Relaxed surfaces of YHfTaO6 (P312)

Miller indices refer to the conventional cell with roughly a = 5.3 Å, c = 4.8 Å. A slab's termination, or an adsorbate's site, needn't be the most stable one. Unless it was free, the lattice is the bulk crystal's, which may come from another functional.

A (10-11) slab (4 Hf, 24 O, 4 Ta and 4 Y atoms), relaxed in r2SCAN with the first 15 atoms held:
36
Lattice="5.3377 0 0 2.6689 6.6629 0 0 0 27.7508" pbc="T T F"
Hf 2.669 4.115 11.635
O 1.671 2.318 11.943
Y 2.669 0.249 12.19
O 6.237 4.803 12.479
Ta 5.338 3.046 12.745
O 4.565 1.237 13.064
O 3.666 3.875 13.443
O 1.77 0.039 14.308
O 6.11 2.794 14.564
Hf 5.338 0.907 14.965
O 7.009 5.773 15.272
Y 2.669 3.704 15.519
O 3.568 1.596 15.808
Ta 5.338 6.501 16.074
O 4.565 4.693 16.393
O 6.989 6.222 7.735
O 3.629 2.424 7.962
Hf 2.846 0.748 8.451
O 4.397 5.437 8.523
Y 5.257 3.341 8.949
O 0.912 1.262 8.98
Ta 2.76 6.089 9.243
O 1.945 4.33 9.736
O 3.717 0.399 10.17
O 4.44 3.193 11.005
O 3.491 5.945 11.194
O 0.984 0.681 16.792
O 1.637 3.435 17.576
O 6.059 6.317 17.924
Hf 5.185 4.505 18.445
Y 5.362 0.563 18.742
O 4.288 2.629 18.847
Ta 2.419 3.2 19.241
O 3.456 5.134 19.172
O 1.717 1.575 19.746
O 6.423 4.299 20.02

A (0001) slab (6 Hf, 36 O, 6 Ta and 6 Y atoms), relaxed in r2SCAN:
54
Lattice="5.3377 0 0 0 9.2452 0 0 0 29.6953" pbc="T T F"
O 4.306 1.796 8.833
O 4.27 7.397 8.839
O 2.154 0.037 8.86
O 1.663 2.815 8.902
O 4.679 4.624 8.906
O 1.537 6.48 8.896
Y 0.028 9.199 9.053
Ta 2.682 1.644 9.907
Ta 5.321 6.067 9.85
Hf 0.02 3.141 10.027
Hf 2.662 7.622 10.106
O 3.702 0.048 10.898
O 0.932 1.409 10.941
O 0.776 7.823 10.94
O 3.556 2.939 11.119
O 0.82 4.712 11.103
O 3.661 6.2 11.131
Y 2.694 4.626 12.411
Y 5.315 -0.001 12.5
O 1.93 0.051 13.742
O 1.753 2.934 13.745
O 4.327 1.636 13.76
O 4.57 4.684 13.771
O 1.67 6.246 13.759
O 4.438 7.567 13.774
Hf 5.336 3.083 14.835
Ta 0.008 6.164 14.845
Ta 2.66 1.541 14.85
Hf 2.671 7.705 14.861
O 3.436 0.061 15.925
O 0.998 1.623 15.936
O 3.568 2.944 15.921
O 3.68 6.259 15.935
O 0.739 4.673 15.953
O 0.916 7.557 15.95
Y 2.692 4.622 17.195
Y 5.313 0.003 17.285
O 1.849 0.089 18.593
O 4.346 1.577 18.564
O 4.451 7.562 18.577
O 1.893 3.2 18.756
O 4.305 4.671 18.798
O 1.737 6.032 18.754
Hf 0.007 3 19.59
Hf 2.649 7.763 19.669
Ta 2.686 1.444 19.845
Ta 5.325 6.267 19.788
Y 2.64 4.577 20.642
O 3.327 0.002 20.79
O 1.132 1.857 20.799
O 0.515 4.66 20.835
O 1.006 7.438 20.793
O 3.736 2.774 20.856
O 3.701 6.419 20.862

A (11-22) slab (6 Hf, 36 O, 6 Ta and 6 Y atoms), relaxed in r2SCAN:
54
Lattice="7.1775 0 0 0 9.2452 0 0 0 24.7964" pbc="T T F"
O 5.586 0.049 7.526
O 5.379 2.677 7.745
O 1.055 0.063 7.837
O 5.218 6.554 7.821
Ta 6.878 1.576 8.145
O 0.959 2.918 8.115
O 1 6.248 8.079
Hf 6.901 7.669 8.082
Y 3.385 9.209 8.142
O 3.495 4.695 9.338
Y 1.186 4.66 9.474
O 3.357 1.552 9.56
Hf 4.741 3.103 9.593
Ta 4.787 6.168 9.612
O 3.368 7.617 9.553
O 6.335 1.578 9.939
O 6.056 4.688 9.884
O 6.245 7.618 9.964
O 1.547 0.051 11.206
O 1.468 2.94 11.274
O 1.356 6.244 11.375
Ta 2.826 1.541 11.56
O 4.244 2.935 11.626
O 4.297 6.244 11.601
Hf 2.859 7.701 11.583
Y 6.422 9.214 11.637
O 4.146 0.054 11.823
O 6.701 4.677 12.973
O 6.55 1.621 13.196
Hf 0.811 3.079 13.214
Y 4.425 4.592 13.159
Ta 0.844 6.164 13.237
O 6.603 7.557 13.171
O 2.314 1.622 13.422
O 2.201 7.563 13.523
O 2.123 4.674 13.591
O 4.603 2.995 14.833
O 4.791 0.065 14.912
O 4.512 6.201 14.857
Ta 6.06 1.546 15.185
O 0.302 2.995 15.243
O 0.312 6.175 15.237
Hf 6.107 7.725 15.203
Y 2.483 0.037 15.322
O 0.175 0.073 15.459
O 2.669 1.626 16.717
Hf 3.946 3.046 16.715
Y 0.285 4.586 16.655
Ta 3.969 6.198 16.651
O 2.711 7.54 16.682
O 5.629 1.932 16.976
O 2.615 4.686 16.959
O 5.468 7.3 17.052
O 5.261 4.672 17.27

A (10-12) slab (5 Hf, 30 O, 5 Ta and 5 Y atoms), relaxed in r2SCAN with the first 17 atoms held:
45
Lattice="5.3377 0 0 0 10.4163 0 0 0 25.7369" pbc="T T F"
O 0.998 5.246 10.981
O 1.671 0.147 11.192
Hf 2.669 1.948 11.475
O 3.441 3.864 11.698
O 4.565 9.182 11.909
Ta 0 0.58 12.185
O 0.899 2.331 12.494
O 1.77 7.648 12.705
Y 0 4.421 12.895
O 3.666 1.143 13.111
O 4.34 6.461 13.321
Hf 0 8.261 13.605
O 0.772 10.178 13.828
O 1.897 5.079 14.038
Ta 2.669 6.894 14.314
O 3.568 8.644 14.624
O 4.439 3.545 14.834
O 5.002 7.338 7.517
O 0.356 0.305 7.846
Ta 5.138 8.999 8.389
O 1.682 5.176 8.455
Y 0.101 2.242 8.853
O 4.353 4.239 8.956
O 3.465 9.263 8.986
Hf 0.034 6.039 9.103
O 1.994 2.773 9.71
O 0.727 8.047 9.745
Ta 2.655 4.744 10.061
O 3.583 6.429 10.216
O 4.454 1.328 10.534
Y 2.662 8.486 10.881
Y 2.682 0.404 15.079
O 0.966 7.454 15.226
O 1.672 2.374 15.58
Hf 2.698 4.094 15.752
O 3.347 6.16 16.002
O 4.588 0.919 16.138
Ta 5.335 2.796 16.716
O 1.891 9.968 16.843
O 0.966 4.546 16.901
Y 5.258 6.586 16.97
O 3.788 3.641 17.382
Hf 0.195 10.253 17.553
O 5.018 8.39 17.988
O 0.45 1.756 18.222
